Relaxed structures from a DFT study of Hf(MeCp)2Me(OMe) adsorbed on Mo(110), with half a layer of O in threefold hollows (2×1)

They can include metastable forms and reference structures, such as a clean host or a free molecule. Learned potentials proposed many of the starting structures, and made any amorphous part.

A slab (C14H20HfMo104O14), relaxed in r2SCAN+rVV10 with the first 52 atoms held:
153
Lattice="13.7045 0 0 -5.4097 13.2607 0 0 0 32" pbc="T T F"
Mo 2.164 0.51 5
Mo 9.016 0.51 5
Mo -0.361 1.53 5
Mo 6.492 1.53 5
Mo 3.967 2.55 5
Mo 10.819 2.55 5
Mo 1.443 3.57 5
Mo 8.295 3.57 5
Mo -1.082 4.59 5
Mo 5.77 4.59 5
Mo 3.246 5.61 5
Mo 10.098 5.61 5
Mo 0.721 6.63 5
Mo 7.574 6.63 5
Mo -1.803 7.65 5
Mo 5.049 7.65 5
Mo 2.525 8.671 5
Mo 9.377 8.671 5
Mo 0 9.691 5
Mo 6.852 9.691 5
Mo -2.525 10.711 5
Mo 4.328 10.711 5
Mo 1.803 11.731 5
Mo 8.655 11.731 5
Mo -0.721 12.751 5
Mo 6.131 12.751 5
Mo 0 0 7.223
Mo 6.852 0 7.223
Mo 4.328 1.02 7.223
Mo 11.18 1.02 7.223
Mo 1.803 2.04 7.223
Mo 8.655 2.04 7.223
Mo -0.721 3.06 7.223
Mo 6.131 3.06 7.223
Mo 3.606 4.08 7.223
Mo 10.459 4.08 7.223
Mo 1.082 5.1 7.223
Mo 7.934 5.1 7.223
Mo -1.443 6.12 7.223
Mo 5.41 6.12 7.223
Mo 2.885 7.14 7.223
Mo 9.737 7.14 7.223
Mo 0.361 8.161 7.223
Mo 7.213 8.161 7.223
Mo -2.164 9.181 7.223
Mo 4.688 9.181 7.223
Mo 2.164 10.201 7.223
Mo 9.016 10.201 7.223
Mo -0.361 11.221 7.223
Mo 6.492 11.221 7.223
Mo -2.885 12.241 7.223
Mo 3.967 12.241 7.223
Mo 2.188 0.515 9.43
Mo -0.338 1.538 9.431
Mo 10.841 2.558 9.436
Mo 8.325 3.566 9.429
Mo 5.793 4.591 9.428
Mo 3.267 5.614 9.427
Mo 0.745 6.634 9.434
Mo -1.772 7.657 9.418
Mo 9.384 8.674 9.448
Mo 6.88 9.69 9.442
Mo 4.349 10.711 9.429
Mo 1.826 11.736 9.431
Mo -0.698 12.754 9.432
Mo 9.03 0.506 9.486
Mo 6.503 1.53 9.484
Mo 3.98 2.548 9.482
Mo 1.453 3.571 9.483
Mo -1.069 4.592 9.489
Mo 10.111 5.612 9.48
Mo 7.582 6.618 9.486
Mo 5.075 7.648 9.489
Mo 2.535 8.671 9.485
Mo 0.015 9.691 9.481
Mo -2.52 10.711 9.483
Mo 8.666 11.742 9.472
Mo 6.142 12.753 9.481
Mo 0.146 0.019 11.62
Mo 11.314 1.049 11.639
Mo 8.788 2.069 11.636
Mo 6.265 3.082 11.625
Mo 3.74 4.107 11.63
Mo 1.228 5.126 11.635
Mo -1.314 6.149 11.64
Mo 9.91 7.143 11.595
Mo 4.837 9.204 11.626
Mo 2.293 10.231 11.634
Mo -0.221 11.247 11.635
Mo -2.752 12.257 11.633
Mo 6.816 0.004 11.696
Mo 4.291 1.022 11.697
Mo 1.77 2.046 11.695
Mo -0.76 3.065 11.704
Mo 10.423 4.083 11.704
Mo 7.895 5.114 11.688
Mo 5.379 6.125 11.688
Mo 2.856 7.146 11.699
Mo 0.332 8.166 11.698
Mo 7.307 8.23 11.729
Mo -2.18 9.189 11.673
Mo 8.994 10.175 11.722
Mo 6.46 11.252 11.676
Mo 3.926 12.244 11.699
O 8.474 0.457 12.817
O 5.948 1.476 12.814
O 3.426 2.495 12.815
O 0.9 3.514 12.816
O -1.62 4.546 12.824
O 9.541 5.559 12.825
O 4.499 7.592 12.833
O 1.993 8.625 12.819
O -0.543 9.629 12.822
O -3.048 10.656 12.832
O 8.085 11.702 12.826
O 5.58 12.698 12.823
O 6.988 6.503 12.86
C 8.176 8.897 13.785
H 8.464 7.871 14.043
H 8.937 9.669 13.959
H 7.163 9.201 14.059
H -2.623 8.631 14.502
H 5.678 10.642 14.843
H 4.329 9.505 14.859
H 5.948 7.266 14.979
H 7.563 12.443 15.189
H -2.462 11.18 15.412
H 10.077 6.34 15.485
C -2.94 8.466 15.524
C 5.047 10.027 15.495
C 6.185 7.725 15.929
C 10.24 7.25 16.048
H 4.496 10.719 16.133
Hf 8.376 8.95 16.235
O 8.354 10.859 16.21
C 7.793 12.141 16.215
C 5.825 9.047 16.315
C -2.328 10.806 16.428
C -2.856 9.419 16.556
H -5.205 12.859 16.643
H -1.258 10.824 16.65
H 6.868 12.162 16.803
H 7.28 6.111 16.995
C 6.89 7.117 16.99
H -2.829 11.486 17.117
C 9.995 7.454 17.417
C 6.324 9.245 17.623
C -3.382 8.804 17.726
C 6.99 8.066 18.042
H 9.599 6.725 18.106
H 6.23 10.155 18.197
H -3.46 9.273 18.698
H 7.451 7.907 19.005

A slab (C14H20HfMo104O14), relaxed in r2SCAN+rVV10 with the first 52 atoms held:
153
Lattice="13.7045 0 0 -5.4097 13.2607 0 0 0 32" pbc="T T F"
Mo 2.164 0.51 5
Mo 9.016 0.51 5
Mo -0.361 1.53 5
Mo 6.492 1.53 5
Mo 3.967 2.55 5
Mo 10.819 2.55 5
Mo 1.443 3.57 5
Mo 8.295 3.57 5
Mo -1.082 4.59 5
Mo 5.77 4.59 5
Mo 3.246 5.61 5
Mo 10.098 5.61 5
Mo 0.721 6.63 5
Mo 7.574 6.63 5
Mo -1.803 7.65 5
Mo 5.049 7.65 5
Mo 2.525 8.671 5
Mo 9.377 8.671 5
Mo 0 9.691 5
Mo 6.852 9.691 5
Mo -2.525 10.711 5
Mo 4.328 10.711 5
Mo 1.803 11.731 5
Mo 8.655 11.731 5
Mo -0.721 12.751 5
Mo 6.131 12.751 5
Mo 0 0 7.223
Mo 6.852 0 7.223
Mo 4.328 1.02 7.223
Mo 11.18 1.02 7.223
Mo 1.803 2.04 7.223
Mo 8.655 2.04 7.223
Mo -0.721 3.06 7.223
Mo 6.131 3.06 7.223
Mo 3.606 4.08 7.223
Mo 10.459 4.08 7.223
Mo 1.082 5.1 7.223
Mo 7.934 5.1 7.223
Mo -1.443 6.12 7.223
Mo 5.41 6.12 7.223
Mo 2.885 7.14 7.223
Mo 9.737 7.14 7.223
Mo 0.361 8.161 7.223
Mo 7.213 8.161 7.223
Mo -2.164 9.181 7.223
Mo 4.688 9.181 7.223
Mo 2.164 10.201 7.223
Mo 9.016 10.201 7.223
Mo -0.361 11.221 7.223
Mo 6.492 11.221 7.223
Mo -2.885 12.241 7.223
Mo 3.967 12.241 7.223
Mo 2.192 0.512 9.424
Mo -0.331 1.521 9.417
Mo 10.848 2.553 9.428
Mo 8.323 3.577 9.429
Mo 5.788 4.601 9.425
Mo 3.267 5.616 9.428
Mo 9.397 8.676 9.428
Mo 6.874 9.694 9.431
Mo 4.35 10.715 9.428
Mo 1.829 11.739 9.428
Mo -0.697 12.759 9.428
Mo 9.034 0.515 9.484
Mo 6.507 1.536 9.483
Mo 3.98 2.555 9.482
Mo 1.453 3.57 9.471
Mo -1.074 4.578 9.513
Mo 10.134 5.607 9.49
Mo 0.71 6.624 9.454
Mo 7.584 6.635 9.482
Mo -1.776 7.636 9.458
Mo 5.061 7.652 9.483
Mo 2.53 8.671 9.479
Mo 0.009 9.69 9.481
Mo -2.512 10.71 9.479
Mo 8.669 11.727 9.483
Mo 6.144 12.751 9.484
Mo 0.143 0.026 11.623
Mo 11.314 1.039 11.627
Mo 8.808 2.086 11.634
Mo 6.26 3.101 11.629
Mo 3.741 4.113 11.629
Mo 1.193 5.15 11.609
Mo 9.864 7.182 11.594
Mo 7.335 8.193 11.639
Mo 4.821 9.21 11.633
Mo 2.302 10.237 11.626
Mo -0.216 11.271 11.624
Mo -2.754 12.283 11.631
Mo 6.821 0.022 11.691
Mo 4.297 1.032 11.693
Mo 1.78 2.044 11.669
Mo -0.756 3.056 11.679
Mo 10.455 4.102 11.683
Mo 7.896 5.111 11.676
Mo 5.368 6.129 11.694
Mo 2.844 7.149 11.682
Mo 0.318 8.183 11.691
Mo -2.193 9.226 11.674
Mo 8.974 10.212 11.695
Mo 6.453 11.226 11.696
Mo 3.928 12.25 11.692
Mo -1.368 6.253 11.938
O 8.47 0.452 12.81
O 5.959 1.494 12.815
O 3.425 2.503 12.809
O 0.915 3.495 12.764
O 9.517 5.545 12.796
O 7.031 6.58 12.813
O 4.5 7.6 12.811
O 1.974 8.618 12.805
O -0.531 9.679 12.811
O -3.073 10.676 12.812
O 8.111 11.683 12.81
O 5.586 12.69 12.813
O -1.643 4.374 12.988
H 9.51 2.823 13.864
O -1.734 6.555 13.994
H 1.486 5.622 14.123
H -0.461 2.26 14.173
H -1.85 8.631 14.177
H 10.307 7.752 14.344
H 11.502 2.057 14.44
H 8.013 3.416 14.601
C -2.318 7.722 14.555
C 8.988 2.984 14.831
H 0.304 8.147 14.769
C 12.43 2.445 14.883
C 1.012 5.387 15.069
H 9.258 5.912 15.082
H 1.3 3.194 15.25
H 8.842 1.991 15.255
Hf -1.465 4.702 15.296
H -2.185 7.724 15.636
C 9.777 3.864 15.732
C 0.95 4.118 15.679
H 12.647 1.818 15.754
C 9.789 5.273 15.769
C 0.56 7.834 15.781
C 0.487 6.357 15.96
H 1.588 8.166 15.952
H -0.081 8.363 16.486
C 10.586 3.406 16.805
C 0.33 4.282 16.936
C 10.591 5.684 16.864
H 10.772 2.37 17.041
C 0.052 5.666 17.105
H 10.735 6.695 17.209
C 11.057 4.517 17.518
H 0.126 3.496 17.646
H -0.394 6.129 17.972
H 11.66 4.486 18.41

A slab (C14H20HfMo104O14), relaxed in r2SCAN+rVV10 with the first 52 atoms held:
153
Lattice="13.7045 0 0 -5.4097 13.2607 0 0 0 32" pbc="T T F"
Mo 2.164 0.51 5
Mo 9.016 0.51 5
Mo -0.361 1.53 5
Mo 6.492 1.53 5
Mo 3.967 2.55 5
Mo 10.819 2.55 5
Mo 1.443 3.57 5
Mo 8.295 3.57 5
Mo -1.082 4.59 5
Mo 5.77 4.59 5
Mo 3.246 5.61 5
Mo 10.098 5.61 5
Mo 0.721 6.63 5
Mo 7.574 6.63 5
Mo -1.803 7.65 5
Mo 5.049 7.65 5
Mo 2.525 8.671 5
Mo 9.377 8.671 5
Mo 0 9.691 5
Mo 6.852 9.691 5
Mo -2.525 10.711 5
Mo 4.328 10.711 5
Mo 1.803 11.731 5
Mo 8.655 11.731 5
Mo -0.721 12.751 5
Mo 6.131 12.751 5
Mo 0 0 7.223
Mo 6.852 0 7.223
Mo 4.328 1.02 7.223
Mo 11.18 1.02 7.223
Mo 1.803 2.04 7.223
Mo 8.655 2.04 7.223
Mo -0.721 3.06 7.223
Mo 6.131 3.06 7.223
Mo 3.606 4.08 7.223
Mo 10.459 4.08 7.223
Mo 1.082 5.1 7.223
Mo 7.934 5.1 7.223
Mo -1.443 6.12 7.223
Mo 5.41 6.12 7.223
Mo 2.885 7.14 7.223
Mo 9.737 7.14 7.223
Mo 0.361 8.161 7.223
Mo 7.213 8.161 7.223
Mo -2.164 9.181 7.223
Mo 4.688 9.181 7.223
Mo 2.164 10.201 7.223
Mo 9.016 10.201 7.223
Mo -0.361 11.221 7.223
Mo 6.492 11.221 7.223
Mo -2.885 12.241 7.223
Mo 3.967 12.241 7.223
Mo 2.192 0.509 9.443
Mo -0.339 1.53 9.429
Mo 10.842 2.556 9.431
Mo 8.318 3.573 9.432
Mo 5.794 4.596 9.429
Mo 3.268 5.619 9.431
Mo 0.743 6.639 9.436
Mo -1.773 7.647 9.429
Mo 9.399 8.672 9.429
Mo 6.874 9.695 9.428
Mo 4.352 10.714 9.434
Mo 1.835 11.737 9.418
Mo -0.714 12.754 9.448
Mo 9.032 0.511 9.481
Mo 6.497 1.53 9.482
Mo 3.978 2.562 9.47
Mo 1.453 3.573 9.481
Mo -1.068 4.587 9.486
Mo 10.11 5.611 9.484
Mo 7.586 6.629 9.482
Mo 5.06 7.651 9.483
Mo 2.538 8.672 9.489
Mo 0.013 9.692 9.48
Mo -2.516 10.699 9.489
Mo 8.682 11.728 9.49
Mo 6.142 12.751 9.485
Mo 0.15 0.022 11.626
Mo 11.309 1.05 11.634
Mo 8.796 2.067 11.635
Mo 6.264 3.079 11.63
Mo 3.752 4.098 11.62
Mo 1.216 5.13 11.638
Mo -1.31 6.15 11.636
Mo 9.871 7.162 11.626
Mo 7.346 8.187 11.631
Mo 4.835 9.206 11.635
Mo 2.293 10.229 11.639
Mo -0.187 11.224 11.595
Mo 6.838 0.011 11.671
Mo 4.308 0.995 11.717
Mo 1.772 2.071 11.675
Mo -0.762 3.064 11.698
Mo 10.423 4.085 11.696
Mo 7.897 5.103 11.697
Mo 5.376 6.126 11.696
Mo 2.846 7.145 11.704
Mo 0.325 8.164 11.704
Mo -2.204 9.195 11.69
Mo 8.986 10.206 11.691
Mo 6.462 11.227 11.7
Mo 3.939 12.247 11.697
Mo -2.79 12.309 11.732
O 8.473 0.449 12.823
O 5.968 1.479 12.83
O 3.397 2.517 12.824
O 0.892 3.519 12.822
O -1.624 4.537 12.817
O 9.555 5.556 12.814
O 7.032 6.575 12.815
O 4.507 7.594 12.816
O 1.987 8.626 12.824
O -0.556 9.64 12.825
O 8.106 11.673 12.834
O 5.599 12.706 12.819
O -3.111 10.585 12.863
C -1.893 12.978 13.781
H 4.314 0.459 13.924
H -1.641 11.947 14.048
H 2.524 0.068 14.072
H 1.01 12.508 14.41
H -0.037 0.533 14.727
H 1.214 1.763 14.956
H -4.128 11.493 15.138
H 6.813 1.849 15.16
H 4.657 3.5 15.241
C 0.548 1.068 15.479
H 2.909 3.493 15.539
C 0.726 12.44 15.453
H -0.124 10.378 15.581
C 3.877 3.17 15.934
H -0.144 1.677 16.064
O 3.911 1.779 16.069
C 0.131 11.305 16.076
C -3.843 12.001 16.052
C 6.984 1.509 16.182
Hf -1.585 13.148 16.219
H 8.065 1.43 16.325
C 1.283 0.103 16.354
C 6.341 0.185 16.416
H 6.607 2.262 16.875
H 4.043 3.646 16.905
C -3.147 11.43 17.137
H -2.804 10.409 17.201
C -0.034 11.613 17.438
C 1.822 0.363 17.633
C 0.411 12.949 17.644
H 1.795 1.316 18.14
C -2.968 12.442 18.116
H -0.453 10.964 18.19
H 5.827 0.218 18.586
H -2.492 12.325 19.077

A slab (C14H20HfMo104O14), relaxed in r2SCAN+rVV10 with the first 52 atoms held:
153
Lattice="13.7045 0 0 -5.4097 13.2607 0 0 0 32" pbc="T T F"
Mo 2.164 0.51 5
Mo 9.016 0.51 5
Mo -0.361 1.53 5
Mo 6.492 1.53 5
Mo 3.967 2.55 5
Mo 10.819 2.55 5
Mo 1.443 3.57 5
Mo 8.295 3.57 5
Mo -1.082 4.59 5
Mo 5.77 4.59 5
Mo 3.246 5.61 5
Mo 10.098 5.61 5
Mo 0.721 6.63 5
Mo 7.574 6.63 5
Mo -1.803 7.65 5
Mo 5.049 7.65 5
Mo 2.525 8.671 5
Mo 9.377 8.671 5
Mo 0 9.691 5
Mo 6.852 9.691 5
Mo -2.525 10.711 5
Mo 4.328 10.711 5
Mo 1.803 11.731 5
Mo 8.655 11.731 5
Mo -0.721 12.751 5
Mo 6.131 12.751 5
Mo 0 0 7.223
Mo 6.852 0 7.223
Mo 4.328 1.02 7.223
Mo 11.18 1.02 7.223
Mo 1.803 2.04 7.223
Mo 8.655 2.04 7.223
Mo -0.721 3.06 7.223
Mo 6.131 3.06 7.223
Mo 3.606 4.08 7.223
Mo 10.459 4.08 7.223
Mo 1.082 5.1 7.223
Mo 7.934 5.1 7.223
Mo -1.443 6.12 7.223
Mo 5.41 6.12 7.223
Mo 2.885 7.14 7.223
Mo 9.737 7.14 7.223
Mo 0.361 8.161 7.223
Mo 7.213 8.161 7.223
Mo -2.164 9.181 7.223
Mo 4.688 9.181 7.223
Mo 2.164 10.201 7.223
Mo 9.016 10.201 7.223
Mo -0.361 11.221 7.223
Mo 6.492 11.221 7.223
Mo -2.885 12.241 7.223
Mo 3.967 12.241 7.223
Mo 2.188 0.514 9.434
Mo -0.331 1.537 9.421
Mo 8.321 3.57 9.444
Mo 5.793 4.59 9.431
Mo 3.269 5.615 9.431
Mo 0.745 6.634 9.43
Mo -1.779 7.655 9.429
Mo 9.4 8.68 9.429
Mo 6.875 9.698 9.434
Mo 4.358 10.706 9.427
Mo 1.825 11.732 9.427
Mo -0.699 12.755 9.428
Mo 9.024 0.498 9.486
Mo 6.518 1.527 9.491
Mo 3.978 2.551 9.486
Mo 10.826 2.555 9.45
Mo 1.456 3.57 9.482
Mo -1.078 4.59 9.485
Mo 10.108 5.621 9.472
Mo 7.584 6.633 9.48
Mo 5.063 7.646 9.485
Mo 2.536 8.67 9.483
Mo 0.013 9.689 9.482
Mo -2.513 10.712 9.483
Mo 8.669 11.733 9.489
Mo 6.145 12.753 9.48
Mo 0.129 0.029 11.64
Mo 11.35 1.027 11.597
Mo 6.28 3.082 11.634
Mo 3.737 4.11 11.635
Mo 1.22 5.127 11.633
Mo -1.306 6.137 11.628
Mo 9.882 7.167 11.615
Mo 7.348 8.188 11.638
Mo 4.821 9.209 11.634
Mo 2.299 10.222 11.624
Mo -0.227 11.247 11.631
Mo -2.739 12.267 11.634
Mo 6.823 0.005 11.688
Mo 4.3 1.026 11.7
Mo 1.775 2.045 11.697
Mo 8.749 2.114 11.734
Mo -0.741 3.064 11.684
Mo 10.431 4.059 11.723
Mo 7.901 5.132 11.68
Mo 5.37 6.123 11.7
Mo 2.849 7.144 11.695
Mo 0.324 8.162 11.697
Mo -2.196 9.188 11.695
Mo 8.979 10.206 11.702
Mo 6.458 11.22 11.7
Mo 3.927 12.254 11.682
O 5.945 1.47 12.835
O 3.434 2.502 12.818
O 0.904 3.511 12.823
O -1.606 4.529 12.829
O 9.532 5.599 12.825
O 7.025 6.58 12.824
O 4.507 7.597 12.815
O 1.982 8.615 12.812
O -0.54 9.635 12.815
O -3.066 10.656 12.816
O 8.117 11.684 12.824
O 5.575 12.693 12.818
O 8.438 0.385 12.853
C 9.654 2.745 13.795
H 10.206 1.829 14.009
H 10.195 3.677 13.992
H 8.603 2.76 14.127
H 4.608 13.052 14.835
H -2.089 5.429 14.905
H 8.417 5.238 14.977
H -0.32 3.556 15.077
H 10.747 6.902 15.296
H 7.546 0.703 15.361
C 11.164 5.989 15.727
C 9.68 0.191 15.782
C 8.796 4.928 15.941
C 8.366 0.672 16.066
O 11.798 2.718 16.068
C -0.586 3.182 16.069
H 6.988 13.164 16.124
H 0.099 2.369 16.329
Hf 9.901 2.667 16.26
C 10.096 5.214 16.43
H -1.747 6.268 16.421
H -0.463 3.994 16.794
C 10.463 0.294 16.945
H 7.057 3.877 16.855
C 8.08 4.215 16.933
C 6.473 13.125 17.084
C 8.341 1.076 17.409
H 6.521 12.094 17.445
C 10.179 4.654 17.73
H 12.425 0.492 17.792
C 9.65 0.9 17.944
H 7.493 1.489 17.933
C 8.938 4.048 18.047
H 11.05 4.692 18.369
H 9.957 1.109 18.96
H 8.69 3.562 18.978

A slab (C14H20HfMo104O14), relaxed in r2SCAN+rVV10 with the first 52 atoms held:
153
Lattice="13.7045 0 0 -5.4097 13.2607 0 0 0 32" pbc="T T F"
Mo 2.164 0.51 5
Mo 9.016 0.51 5
Mo -0.361 1.53 5
Mo 6.492 1.53 5
Mo 3.967 2.55 5
Mo 10.819 2.55 5
Mo 1.443 3.57 5
Mo 8.295 3.57 5
Mo -1.082 4.59 5
Mo 5.77 4.59 5
Mo 3.246 5.61 5
Mo 10.098 5.61 5
Mo 0.721 6.63 5
Mo 7.574 6.63 5
Mo -1.803 7.65 5
Mo 5.049 7.65 5
Mo 2.525 8.671 5
Mo 9.377 8.671 5
Mo 0 9.691 5
Mo 6.852 9.691 5
Mo -2.525 10.711 5
Mo 4.328 10.711 5
Mo 1.803 11.731 5
Mo 8.655 11.731 5
Mo -0.721 12.751 5
Mo 6.131 12.751 5
Mo 0 0 7.223
Mo 6.852 0 7.223
Mo 4.328 1.02 7.223
Mo 11.18 1.02 7.223
Mo 1.803 2.04 7.223
Mo 8.655 2.04 7.223
Mo -0.721 3.06 7.223
Mo 6.131 3.06 7.223
Mo 3.606 4.08 7.223
Mo 10.459 4.08 7.223
Mo 1.082 5.1 7.223
Mo 7.934 5.1 7.223
Mo -1.443 6.12 7.223
Mo 5.41 6.12 7.223
Mo 2.885 7.14 7.223
Mo 9.737 7.14 7.223
Mo 0.361 8.161 7.223
Mo 7.213 8.161 7.223
Mo -2.164 9.181 7.223
Mo 4.688 9.181 7.223
Mo 2.164 10.201 7.223
Mo 9.016 10.201 7.223
Mo -0.361 11.221 7.223
Mo 6.492 11.221 7.223
Mo -2.885 12.241 7.223
Mo 3.967 12.241 7.223
Mo 2.188 0.511 9.434
Mo -0.337 1.534 9.432
Mo 10.843 2.554 9.43
Mo 8.319 3.576 9.429
Mo 5.794 4.597 9.428
Mo 3.27 5.615 9.432
Mo 0.75 6.628 9.423
Mo -1.781 7.653 9.427
Mo 9.397 8.677 9.426
Mo 6.872 9.697 9.43
Mo 4.354 10.717 9.425
Mo 1.815 11.734 9.444
Mo -0.694 12.751 9.448
Mo 9.024 0.51 9.483
Mo 6.501 1.529 9.484
Mo 3.978 2.548 9.484
Mo 1.456 3.566 9.485
Mo -1.07 4.59 9.483
Mo 10.111 5.611 9.482
Mo 7.584 6.632 9.482
Mo 5.06 7.652 9.485
Mo 2.537 8.671 9.479
Mo 0.01 9.689 9.488
Mo -2.5 10.711 9.492
Mo 8.669 11.733 9.488
Mo 6.144 12.752 9.484
Mo 0.127 0.029 11.639
Mo 11.315 1.049 11.634
Mo 8.798 2.075 11.628
Mo 6.265 3.11 11.618
Mo 3.741 4.115 11.634
Mo 1.216 5.127 11.633
Mo -1.306 6.137 11.623
Mo 9.871 7.168 11.629
Mo 7.347 8.191 11.632
Mo 4.82 9.209 11.636
Mo 2.312 10.221 11.606
Mo -2.757 12.268 11.626
Mo 6.822 0.012 11.715
Mo 4.296 1.037 11.696
Mo 1.768 2.045 11.697
Mo -0.754 3.063 11.698
Mo 10.423 4.086 11.698
Mo 7.901 5.115 11.695
Mo 5.373 6.132 11.698
Mo 2.85 7.145 11.698
Mo 0.325 8.158 11.675
Mo -2.203 9.175 11.681
Mo 8.972 10.199 11.692
Mo 6.457 11.227 11.696
Mo -0.245 11.292 11.721
Mo 3.936 12.247 11.689
O 8.494 0.465 12.811
O 5.955 1.516 12.796
O 3.424 2.506 12.816
O 0.904 3.517 12.816
O -1.621 4.534 12.813
O 9.562 5.558 12.814
O 7.035 6.58 12.815
O 4.509 7.604 12.819
O 1.974 8.624 12.811
O -0.566 9.546 12.819
O -3.097 10.633 12.815
O 8.117 11.68 12.817
O 5.591 12.696 12.815
H 1.08 10.764 14.159
H -1.582 11.142 14.229
C 0.586 11.692 14.407
C -0.834 11.887 14.449
H 2.841 1.418 14.96
H 0.891 8.335 15.006
C 1.185 12.823 15.037
H -3.232 13.037 14.958
H 2.244 12.999 15.149
C -1.099 13.125 15.086
C 2.955 0.416 15.38
C 5.562 0.425 15.446
H -3.201 10.26 15.54
H 2.71 10.199 15.73
H 5.698 1.376 15.939
C 0.61 8.158 16.046
H -0.475 8.048 16.093
H 1.05 7.203 16.346
H 2.779 0.485 16.456
C -2.991 10.156 16.613
C 2.139 10.177 16.647
Hf -0.022 11.5 16.83
H -2.99 9.089 16.861
C 1.092 9.262 16.933
O -1.775 10.745 16.947
H -3.804 10.635 17.168
C 2.303 11.042 17.75
H 3.006 11.858 17.823
H 4.357 0.578 18.069
C 0.633 9.56 18.243
C -0.301 13.102 18.373
H 6.025 0.391 18.611
H -0.18 9.058 18.747
C 1.37 10.656 18.742
H -0.657 12.652 19.305
H 1.239 11.126 19.703

A slab (C14H20HfMo104O14), relaxed in r2SCAN+rVV10 with the first 52 atoms held:
153
Lattice="13.7045 0 0 -5.4097 13.2607 0 0 0 32" pbc="T T F"
Mo 2.164 0.51 5
Mo 9.016 0.51 5
Mo -0.361 1.53 5
Mo 6.492 1.53 5
Mo 3.967 2.55 5
Mo 10.819 2.55 5
Mo 1.443 3.57 5
Mo 8.295 3.57 5
Mo -1.082 4.59 5
Mo 5.77 4.59 5
Mo 3.246 5.61 5
Mo 10.098 5.61 5
Mo 0.721 6.63 5
Mo 7.574 6.63 5
Mo -1.803 7.65 5
Mo 5.049 7.65 5
Mo 2.525 8.671 5
Mo 9.377 8.671 5
Mo 0 9.691 5
Mo 6.852 9.691 5
Mo -2.525 10.711 5
Mo 4.328 10.711 5
Mo 1.803 11.731 5
Mo 8.655 11.731 5
Mo -0.721 12.751 5
Mo 6.131 12.751 5
Mo 0 0 7.223
Mo 6.852 0 7.223
Mo 4.328 1.02 7.223
Mo 11.18 1.02 7.223
Mo 1.803 2.04 7.223
Mo 8.655 2.04 7.223
Mo -0.721 3.06 7.223
Mo 6.131 3.06 7.223
Mo 3.606 4.08 7.223
Mo 10.459 4.08 7.223
Mo 1.082 5.1 7.223
Mo 7.934 5.1 7.223
Mo -1.443 6.12 7.223
Mo 5.41 6.12 7.223
Mo 2.885 7.14 7.223
Mo 9.737 7.14 7.223
Mo 0.361 8.161 7.223
Mo 7.213 8.161 7.223
Mo -2.164 9.181 7.223
Mo 4.688 9.181 7.223
Mo 2.164 10.201 7.223
Mo 9.016 10.201 7.223
Mo -0.361 11.221 7.223
Mo 6.492 11.221 7.223
Mo -2.885 12.241 7.223
Mo 3.967 12.241 7.223
Mo 2.189 0.512 9.421
Mo 8.331 3.581 9.434
Mo 5.795 4.595 9.43
Mo 3.255 5.604 9.441
Mo 0.737 6.634 9.423
Mo -1.78 7.649 9.449
Mo 9.402 8.685 9.415
Mo 6.881 9.681 9.41
Mo 4.349 10.709 9.415
Mo 1.825 11.74 9.417
Mo -0.697 12.767 9.428
Mo 9.043 0.511 9.482
Mo -0.363 1.518 9.459
Mo 6.505 1.535 9.485
Mo 10.854 2.541 9.46
Mo 3.979 2.555 9.485
Mo 1.443 3.563 9.479
Mo -1.081 4.58 9.517
Mo 10.114 5.61 9.472
Mo 7.586 6.627 9.476
Mo 5.058 7.644 9.474
Mo 2.526 8.666 9.476
Mo 0.008 9.71 9.467
Mo -2.51 10.713 9.483
Mo 8.671 11.73 9.476
Mo 6.144 12.746 9.495
Mo 0.133 0.009 11.617
Mo 8.842 2.091 11.606
Mo 6.261 3.103 11.635
Mo 3.748 4.12 11.631
Mo -1.325 6.219 11.617
Mo 9.856 7.203 11.611
Mo 7.351 8.184 11.62
Mo 4.83 9.189 11.604
Mo 2.294 10.228 11.618
Mo -0.202 11.243 11.617
Mo 6.464 11.185 11.645
Mo -2.754 12.279 11.626
Mo 6.82 0.02 11.689
Mo 4.292 1.035 11.695
Mo 1.769 2.045 11.663
Mo -0.784 3.086 11.711
Mo 7.922 5.116 11.677
Mo 1.144 5.183 11.665
Mo 5.386 6.117 11.695
Mo 2.874 7.155 11.67
Mo 0.334 8.173 11.702
Mo -2.205 9.231 11.699
Mo 8.985 10.208 11.687
Mo 3.926 12.231 11.655
Mo 11.285 1.053 11.849
Mo 10.459 4.054 11.758
O 8.476 0.453 12.797
O 5.963 1.503 12.815
O 3.409 2.501 12.806
O 0.896 3.467 12.781
O 9.61 5.622 12.792
O 7.053 6.57 12.807
O 4.518 7.588 12.807
O 2.001 8.628 12.806
O -0.568 9.674 12.832
O -3.075 10.692 12.823
O 8.091 11.652 12.804
O 5.566 12.511 12.806
O 11.794 3.949 13.37
C -0.096 6.513 13.509
H 0.714 5.823 13.827
H 0.193 7.479 13.947
H -1.001 6.193 14.048
H 0.014 0.782 14.093
H 8.48 3.814 14.076
O 11.183 1.429 14.191
H 1.634 1.227 14.654
H 0.822 3.907 14.751
H 4.627 13.063 14.8
H 8.129 1.156 14.922
C 0.622 0.991 14.987
C 8.997 3.855 15.024
H 9.88 5.899 15.043
C 10.933 0.343 15.093
H 6.372 12.918 15.111
Hf 11.454 3.2 15.216
C 9.715 4.962 15.549
H 0.655 0.066 15.565
C 0.243 3.496 15.557
C 0.045 2.116 15.775
C 8.13 1.593 15.92
C 8.962 2.829 15.993
H 10.774 0.734 16.106
H 7.095 1.853 16.157
H 8.454 0.841 16.64
C -0.419 4.221 16.578
H -0.425 5.296 16.691
C 10.149 4.61 16.839
C -0.752 1.994 16.946
C 9.715 3.282 17.1
H 12.647 1.063 17.399
C -1.001 3.282 17.457
H 10.718 5.238 17.506
H 9.877 2.724 18.011
H 12.15 3.507 18.354
